Relaxed structures from a DFT study of one Ni atom on free-standing monolayer GaS with one S vacancy in the upper face

They can include metastable forms and reference structures, such as a clean host or a free molecule. Learned potentials proposed many of the starting structures, and made any amorphous part.

A slab (Ga32NiS31, net moment 2 μB), relaxed in r2SCAN+rVV10:
64
Lattice="14.3082 0 0 -7.1541 12.3913 0 0 0 19" pbc="T T F"
S -0.001 0 7.093
S 7.152 0.004 7.217
S -1.791 3.11 7.185
S 1.788 3.109 7.184
S 5.364 3.099 7.216
S 8.941 3.1 7.214
S -0.002 6.2 7.203
S 3.579 6.194 7.219
S 7.153 6.196 7.216
S 10.727 6.196 7.224
S -5.359 9.287 7.189
S -1.788 9.29 7.204
S 1.784 9.291 7.199
S 5.355 9.287 7.186
S -3.569 12.386 7.185
S 3.566 12.386 7.183
Ga 1.768 1.021 8.211
Ga 12.538 1.021 8.21
Ga 7.152 10.349 8.213
Ga 5.356 1.032 8.282
Ga 8.948 1.032 8.28
Ga -0.003 4.132 8.269
Ga 3.569 4.125 8.285
Ga 7.152 4.132 8.289
Ga 10.734 4.125 8.286
Ga -1.787 7.23 8.286
Ga 1.784 7.23 8.28
Ga 5.367 7.234 8.284
Ga 8.937 7.235 8.289
Ga -3.576 10.324 8.271
Ga -0.001 10.323 8.278
Ga 3.573 10.325 8.268
Ga 1.677 0.97 10.652
Ga 5.346 1.033 10.72
Ga 8.961 1.032 10.718
Ga 12.627 0.971 10.651
Ga -0.001 4.126 10.708
Ga 3.566 4.115 10.724
Ga 7.152 4.13 10.728
Ga 10.739 4.117 10.725
Ga -1.789 7.231 10.723
Ga 1.785 7.231 10.717
Ga 5.373 7.246 10.724
Ga 8.933 7.245 10.727
Ga -3.585 10.33 10.71
Ga -0.003 10.323 10.716
Ga 3.58 10.329 10.707
Ga 7.152 10.451 10.654
S 3.525 0.004 11.766
S 7.154 0.001 11.782
S 10.781 0.003 11.764
S 1.763 3.052 11.768
S 5.359 3.095 11.799
S 8.945 3.095 11.798
S 12.541 3.052 11.766
S -0.001 6.189 11.789
S 3.575 6.196 11.786
S 7.152 6.2 11.8
S 10.729 6.195 11.792
S -1.795 9.298 11.792
S 1.792 9.298 11.788
S 5.391 9.337 11.768
S 8.913 9.337 11.77
Ni 14.306 0.001 11.907

A slab (Ga32NiS31, net moment 2 μB), relaxed in r2SCAN+rVV10:
64
Lattice="14.3082 0 0 -7.1541 12.3913 0 0 0 19" pbc="T T F"
S 7.142 12.386 7.077
S 7.153 -0.001 7.211
S -1.788 3.117 7.156
S 1.779 3.108 7.166
S 5.36 3.096 7.184
S 8.943 3.099 7.193
S 0.004 6.209 7.184
S 3.575 6.197 7.211
S 7.154 6.198 7.193
S 10.729 6.196 7.208
S -5.35 9.287 7.156
S -1.776 9.292 7.184
S 1.787 9.294 7.178
S 5.366 9.311 7.212
S -3.574 12.38 7.166
S 3.592 12.385 7.212
Ga 1.752 1.013 8.176
Ga 12.563 1.051 8.237
Ga -0.008 4.142 8.248
Ga -3.572 10.316 8.248
Ga 7.19 10.356 8.237
Ga 5.347 1.033 8.262
Ga 8.955 1.033 8.253
Ga 3.567 4.116 8.262
Ga 7.147 4.128 8.263
Ga 10.742 4.122 8.266
Ga -1.784 7.232 8.266
Ga 1.783 7.24 8.271
Ga 5.371 7.241 8.253
Ga 8.939 7.243 8.266
Ga 0.006 10.317 8.271
Ga 3.562 10.319 8.275
Ga 1.63 0.943 10.637
Ga 5.314 1.032 10.699
Ga 8.949 1.041 10.683
Ga 12.755 0.979 10.682
Ga -0.007 4.136 10.687
Ga 3.549 4.088 10.699
Ga 7.146 4.127 10.701
Ga 10.749 4.098 10.705
Ga -1.789 7.229 10.705
Ga 1.784 7.234 10.713
Ga 5.375 7.231 10.683
Ga 8.922 7.262 10.705
Ga -3.577 10.32 10.687
Ga 0.001 10.321 10.713
Ga 3.525 10.297 10.716
Ga 7.224 10.557 10.682
S 3.477 0.001 11.736
S 1.738 3.012 11.736
S 7.136 0.008 11.755
S -1.745 3.057 11.76
S 5.35 3.09 11.777
S 8.936 3.099 11.771
S 0.001 6.192 11.779
S 3.574 6.178 11.755
S 7.15 6.191 11.771
S 10.723 6.192 11.756
S -1.793 9.298 11.779
S 1.778 9.289 11.825
S -5.38 9.354 11.76
Ni 5.313 11.33 11.772
S 10.711 0.123 11.923
S 5.461 9.216 11.924

A slab (Ga32NiS31, net moment 2 μB), relaxed in r2SCAN+rVV10:
64
Lattice="14.3082 0 0 -7.1541 12.3913 0 0 0 19" pbc="T T F"
S 7.156 12.267 7.025
S 1.887 3.166 7.199
S 12.416 3.171 7.198
S -0.002 6.221 7.3
S -1.785 9.283 7.338
S 1.78 9.284 7.338
S -3.546 12.366 7.298
S 3.545 12.366 7.297
Ni -0.007 2.051 7.355
S 5.372 3.101 7.376
S 8.931 3.101 7.376
S 3.59 6.193 7.385
S 7.152 6.19 7.374
S 10.713 6.193 7.387
S 5.362 9.281 7.357
S 8.941 9.282 7.358
S -0.001 12.389 7.376
Ga 1.804 0.948 8.334
Ga 12.498 0.949 8.343
Ga 5.353 1.03 8.428
Ga 8.954 1.03 8.427
Ga -0.004 4.192 8.386
Ga -1.784 7.222 8.417
Ga 1.779 7.223 8.417
Ga 5.374 7.234 8.446
Ga 8.929 7.234 8.448
Ga -3.569 10.313 8.409
Ga -0.003 10.311 8.425
Ga 3.564 10.314 8.409
Ga 7.151 10.383 8.376
Ga 3.576 4.122 8.456
Ga 7.152 4.131 8.454
Ga 10.726 4.122 8.457
Ga 1.612 0.879 10.791
Ga 12.709 0.865 10.799
Ga -0.003 4.129 10.821
Ga -3.581 10.325 10.849
Ga 3.575 10.326 10.849
Ga 7.148 10.621 10.822
Ga 5.322 1.025 10.868
Ga 8.986 1.024 10.868
Ga 3.555 4.086 10.885
Ga 7.153 4.133 10.894
Ga 10.751 4.083 10.886
Ga -1.781 7.218 10.859
Ga 1.776 7.218 10.859
Ga 5.39 7.261 10.881
Ga 8.913 7.262 10.883
Ga -0.003 10.31 10.863
S 1.726 2.979 11.861
S 12.581 2.974 11.859
S -0.002 6.173 11.946
S 3.573 6.188 11.924
S 10.731 6.188 11.924
S -1.8 9.286 11.936
S 1.794 9.286 11.936
S 5.424 9.391 11.888
S 8.877 9.394 11.888
S -3.669 12.384 11.916
S -0.001 12.387 11.915
S 3.667 12.383 11.916
S 5.355 3.082 11.957
S 8.951 3.081 11.957
S 7.152 6.204 11.975

A slab (Ga32NiS31, net moment 2 μB), relaxed in r2SCAN+rVV10:
64
Lattice="14.3082 0 0 -7.1541 12.3913 0 0 0 19" pbc="T T F"
Ni 12.661 0.941 6.87
S -6.968 12.284 6.945
S 10.714 0.002 7.414
S 1.771 3.124 7.423
S 12.509 3.105 7.422
S -0.006 6.207 7.443
S -5.341 9.254 7.44
S -1.779 9.288 7.424
S 1.774 9.291 7.442
S 5.335 9.295 7.422
S -3.532 12.389 7.442
S 7.159 0.009 7.488
S 5.367 3.102 7.451
S 8.938 3.101 7.484
S 3.573 6.198 7.452
S 7.151 6.192 7.451
S 10.726 6.186 7.487
Ga 1.684 0.974 8.296
Ga 7.152 10.445 8.295
Ga 5.365 1.045 8.538
Ga 8.97 1.028 8.536
Ga -0.03 4.134 8.5
Ga 3.569 4.125 8.511
Ga 7.143 4.136 8.541
Ga 10.748 4.11 8.538
Ga -1.786 7.239 8.525
Ga 1.778 7.233 8.516
Ga 5.365 7.238 8.51
Ga 8.932 7.221 8.537
Ga -3.561 10.316 8.494
Ga -0.008 10.317 8.525
Ga 3.559 10.351 8.497
Ga 12.404 1.099 8.992
Ga 1.6 0.972 10.802
Ga 7.113 10.519 10.801
Ga 3.568 4.114 10.947
Ga 5.375 7.244 10.947
Ga -3.593 10.335 10.924
Ga 3.564 10.356 10.949
Ga 9.01 1.027 10.995
Ga 5.328 1.051 10.967
Ga -0.033 4.127 10.951
Ga 7.15 4.132 10.983
Ga 10.769 4.077 10.995
Ga -1.796 7.245 10.964
Ga 1.776 7.235 10.951
Ga 8.908 7.251 10.967
Ga -0.019 10.324 10.964
Ga 12.872 0.829 11.352
S 3.435 0.025 11.946
S 5.417 9.372 11.948
S 8.85 9.403 11.946
S 7.143 0.007 12.02
S 1.746 3.014 11.95
S -0.007 6.196 12.029
S 3.571 6.199 12.015
S 10.719 6.202 12.021
S -1.821 9.312 12.045
S 1.786 9.299 12.029
S -1.735 3.063 12.129
S 5.347 3.104 12.056
S 8.946 3.096 12.059
S 7.139 6.208 12.055
S 3.634 12.361 12.13

A slab (Ga32NiS31, net moment 2 μB), relaxed in r2SCAN+rVV10:
64
Lattice="14.3082 0 0 -7.1541 12.3913 0 0 0 19" pbc="T T F"
S 0.09 0.056 7.028
S 10.622 0.073 7.195
S 5.37 9.161 7.194
S -1.787 3.138 7.299
S 0 6.206 7.336
S -5.332 9.278 7.298
S -1.781 9.29 7.336
S 1.765 9.281 7.297
S 3.579 0.001 7.353
S 7.14 0.011 7.384
S 1.789 3.101 7.353
S 5.363 3.098 7.371
S 8.926 3.101 7.375
S 3.579 6.18 7.384
S 7.148 6.182 7.375
S 10.725 6.194 7.374
Ni 5.349 11.346 7.352
Ga 12.574 1.086 8.335
Ga 7.226 10.348 8.336
Ga 1.731 1.001 8.372
Ga 5.346 1.036 8.443
Ga 0 4.146 8.407
Ga 3.569 4.114 8.443
Ga 10.732 4.119 8.425
Ga -1.783 7.233 8.423
Ga 1.784 7.237 8.416
Ga 8.931 7.237 8.425
Ga -3.566 10.32 8.407
Ga 0.003 10.32 8.416
Ga 3.518 10.293 8.388
Ga 8.939 1.036 8.456
Ga 7.146 4.127 8.452
Ga 5.365 7.225 8.456
Ga 1.52 0.879 10.818
Ga 12.742 0.953 10.791
Ga -0.006 4.129 10.846
Ga -3.583 10.324 10.846
Ga 3.569 10.323 10.824
Ga 7.195 10.561 10.792
Ga 5.313 1.036 10.878
Ga 8.984 1.035 10.884
Ga 3.552 4.085 10.879
Ga 7.144 4.126 10.892
Ga 10.752 4.094 10.865
Ga -1.783 7.233 10.861
Ga 1.784 7.24 10.858
Ga 5.387 7.265 10.884
Ga 8.92 7.267 10.865
Ga 0.007 10.319 10.858
S 3.45 0.001 11.883
S 7.152 -0.001 11.921
S 10.859 0.004 11.858
S -1.744 3.02 11.911
S 1.725 2.99 11.884
S 0.003 6.19 11.934
S 3.574 6.196 11.922
S 10.727 6.195 11.913
S -1.793 9.301 11.934
S 1.8 9.301 11.948
S -5.412 9.373 11.912
S 5.432 9.404 11.858
S 5.349 3.09 11.972
S 8.953 3.095 11.956
S 7.156 6.208 11.956

A slab (Ga32NiS31, net moment 2 μB), relaxed in r2SCAN+rVV10:
64
Lattice="14.3082 0 0 -7.1541 12.3913 0 0 0 19" pbc="T T F"
S 14.306 0.001 6.796
S 3.558 0.002 7.6
S 7.152 0.006 7.622
S 10.746 0.002 7.6
S 1.78 3.082 7.601
S 5.367 3.099 7.596
S 8.938 3.099 7.595
S 12.524 3.083 7.601
S -0.002 6.195 7.595
S 3.58 6.193 7.622
S 7.152 6.193 7.593
S 10.724 6.193 7.622
S -1.791 9.294 7.595
S 1.787 9.294 7.595
S 5.374 9.307 7.601
S 8.931 9.307 7.602
Ga 1.527 0.883 8.391
Ga 12.777 0.883 8.391
Ga 7.152 10.626 8.392
Ga 5.341 1.041 8.672
Ga 8.963 1.041 8.672
Ga -0.002 4.122 8.659
Ga 3.571 4.107 8.672
Ga 7.153 4.132 8.673
Ga 10.733 4.107 8.672
Ga -1.785 7.231 8.671
Ga 1.782 7.231 8.671
Ga 5.383 7.243 8.671
Ga 8.922 7.243 8.672
Ga -3.586 10.331 8.659
Ga -0.002 10.32 8.671
Ga 3.583 10.331 8.658
Ni -0.002 0.002 10.034
Ga 5.357 1.05 11.107
Ga 8.948 1.05 11.107
Ga -0.002 4.12 11.091
Ga 3.587 4.117 11.107
Ga 7.153 4.132 11.116
Ga 10.718 4.117 11.107
Ga -1.784 7.232 11.109
Ga 1.78 7.232 11.109
Ga 5.383 7.225 11.107
Ga 8.922 7.225 11.107
Ga -3.588 10.333 11.091
Ga -0.002 10.319 11.109
Ga 3.585 10.333 11.09
Ga 1.638 0.948 11.196
Ga 12.666 0.948 11.196
Ga 7.152 10.5 11.197
S 3.536 0.015 12.158
S 7.153 0.004 12.171
S 10.769 0.014 12.158
S 1.78 3.058 12.158
S 5.368 3.1 12.201
S 8.937 3.1 12.201
S 12.525 3.058 12.157
S -0.002 6.184 12.185
S 3.578 6.195 12.172
S 7.152 6.192 12.204
S 10.727 6.195 12.172
S -1.801 9.3 12.185
S 1.798 9.3 12.185
S 5.395 9.321 12.156
S 8.91 9.321 12.156

A slab (Ga32NiS31, net moment 2 μB), relaxed in r2SCAN+rVV10:
64
Lattice="14.3082 0 0 -7.1541 12.3913 0 0 0 19" pbc="T T F"
S 14.207 0.063 7.026
S 3.692 0.054 7.199
S 8.958 9.172 7.197
S 1.787 3.139 7.297
S -0.001 6.207 7.338
S -1.761 9.282 7.299
S 1.782 9.295 7.338
S 5.332 9.28 7.297
S 7.164 0.016 7.385
S 10.725 0.006 7.357
S -1.794 3.106 7.357
S 5.377 3.105 7.375
S 8.942 3.102 7.373
S 3.58 6.198 7.376
S 7.157 6.188 7.375
S 10.725 6.185 7.386
Ni -5.373 11.365 7.359
Ga 1.731 1.093 8.341
Ga 7.076 10.352 8.338
Ga 8.957 1.04 8.446
Ga 12.575 1.005 8.373
Ga 0 4.147 8.409
Ga 3.573 4.122 8.427
Ga 10.735 4.12 8.446
Ga -1.785 7.238 8.416
Ga 1.78 7.237 8.424
Ga 5.374 7.241 8.427
Ga -3.518 10.295 8.387
Ga -0.004 10.324 8.416
Ga 3.566 10.324 8.409
Ga 5.364 1.04 8.456
Ga 7.159 4.131 8.453
Ga 8.939 7.233 8.456
Ga 12.777 0.89 10.819
Ga 1.558 0.952 10.796
Ga 0.005 4.131 10.848
Ga -3.573 10.328 10.822
Ga 3.582 10.327 10.848
Ga 7.113 10.564 10.795
Ga 5.319 1.039 10.884
Ga 8.989 1.041 10.881
Ga 3.551 4.097 10.867
Ga 7.16 4.13 10.892
Ga 10.75 4.092 10.881
Ga -1.787 7.244 10.859
Ga 1.78 7.237 10.862
Ga 5.384 7.272 10.867
Ga 8.917 7.27 10.885
Ga -0.009 10.323 10.859
S 3.445 0.008 11.859
S 7.151 0.003 11.923
S 10.852 0.006 11.887
S -1.73 2.997 11.888
S 1.741 3.023 11.915
S -3.578 6.203 11.923
S -0.006 6.194 11.935
S 3.577 6.199 11.914
S -1.803 9.306 11.946
S 1.791 9.306 11.936
S 5.41 9.377 11.916
S 8.874 9.409 11.86
S 5.351 3.099 11.956
S 8.954 3.095 11.974
S 7.149 6.213 11.957

A slab (Ga32NiS31, net moment 2 μB), relaxed in r2SCAN+rVV10:
64
Lattice="14.3082 0 0 -7.1541 12.3913 0 0 0 19" pbc="T T F"
S -1.786 3.121 6.749
S 14.275 0.016 7.245
S 1.769 3.108 7.405
S 5.38 3.098 7.404
S 8.978 3.092 7.43
S -0.011 6.152 7.425
S 3.58 6.19 7.389
S 7.157 6.19 7.386
S -1.794 9.275 7.374
S 1.773 9.273 7.385
S 5.35 9.279 7.354
S 8.94 9.288 7.381
S -3.57 12.382 7.373
S -0.004 12.382 7.403
S 3.587 12.389 7.383
S 10.732 6.142 7.482
Ga 12.531 1.259 8.244
Ga 1.733 1 8.338
Ga -0.222 3.983 8.316
Ga 10.97 3.953 8.331
Ga -3.573 10.313 8.447
Ga 3.573 10.318 8.443
Ga 7.126 10.375 8.374
Ga 5.363 1.03 8.465
Ga 8.961 1.016 8.458
Ga 3.574 4.13 8.461
Ga 7.182 4.135 8.473
Ga -1.782 7.218 8.469
Ga 1.78 7.203 8.462
Ga 5.37 7.23 8.455
Ga 8.931 7.223 8.475
Ga -0.012 10.308 8.459
Ni 12.551 2.976 9.916
Ga 1.689 0.994 10.789
Ga 7.071 10.564 10.816
Ga 5.354 1.036 10.904
Ga 9.009 1.016 10.885
Ga 3.601 4.129 10.891
Ga 7.168 4.146 10.907
Ga -1.79 7.237 10.893
Ga 1.796 7.225 10.894
Ga 5.384 7.258 10.897
Ga 8.889 7.287 10.904
Ga -3.597 10.338 10.884
Ga -0.019 10.317 10.901
Ga 3.564 10.313 10.875
Ga 12.873 0.851 10.954
Ga 10.827 4.035 11.031
Ga -0.047 4.093 11.004
S 3.483 0.02 11.936
S 1.786 3.034 11.917
S 10.711 6.192 11.923
S 5.397 9.361 11.936
S 8.844 9.426 11.916
S 3.695 12.375 11.897
S 7.167 -0.001 11.959
S 5.378 3.1 11.981
S 8.954 3.083 11.969
S 0.002 6.184 11.967
S 3.587 6.201 11.972
S 7.148 6.211 11.998
S -1.82 9.299 11.986
S 1.779 9.288 11.971
S 12.612 2.919 12.251

A slab (Ga32NiS31, net moment 2 μB), relaxed in r2SCAN+rVV10:
64
Lattice="14.3082 0 0 -7.1541 12.3913 0 0 0 19" pbc="T T F"
S 14.208 0.066 6.902
S 3.577 0 7.057
S 10.681 0.008 7.147
S 8.96 9.246 7.068
S 7.136 0.01 7.227
S 5.328 3.104 7.222
S 8.904 3.105 7.205
S -1.817 3.168 7.167
S 0.008 6.237 7.211
S 10.704 6.228 7.25
S 1.829 9.309 7.225
S 1.759 3.108 7.264
S 3.592 6.233 7.261
S 7.14 6.195 7.266
S -1.803 9.325 7.287
S 5.512 9.384 7.463
Ga 1.693 0.94 8.157
Ga 5.292 1.01 8.248
Ga 12.497 1.054 8.159
Ga 7.432 10.579 8.216
Ga 8.934 1.039 8.28
Ga 3.556 4.141 8.311
Ga 7.12 4.11 8.306
Ga 10.694 4.139 8.27
Ga -0.039 4.173 8.291
Ga -1.789 7.238 8.298
Ga 1.791 7.257 8.313
Ga 8.916 7.279 8.309
Ga 0.027 10.341 8.293
Ga -3.677 10.362 8.25
Ga 3.594 10.388 8.303
Ga 5.386 7.242 8.36
Ni -5.239 11.626 9.881
Ga 12.64 1.114 10.63
Ga 0.887 1.047 10.731
Ga 5.202 0.954 10.689
Ga 8.96 1.033 10.725
Ga 3.511 4.082 10.743
Ga 7.087 4.056 10.743
Ga 10.677 4.119 10.699
Ga -0.053 4.209 10.732
Ga -1.78 7.207 10.727
Ga 0.047 10.344 10.722
Ga 3.621 10.402 10.723
Ga 5.377 7.188 10.781
Ga 8.907 7.19 10.772
Ga 1.802 7.262 10.756
Ga -3.637 10.16 10.844
Ga 7.423 10.354 10.913
S 1.665 3.033 11.746
S 5.49 9.386 11.722
S -3.84 12.325 11.652
S 7.106 0.014 11.76
S 10.861 0.07 11.77
S 5.281 3.014 11.798
S 8.91 3.081 11.81
S 12.469 3.14 11.769
S 7.132 6.117 11.839
S 0.006 6.242 11.844
S 3.557 6.18 11.838
S 10.728 6.17 11.785
S -1.752 9.283 11.786
S 1.85 9.34 11.824
S 8.985 9.095 12.098
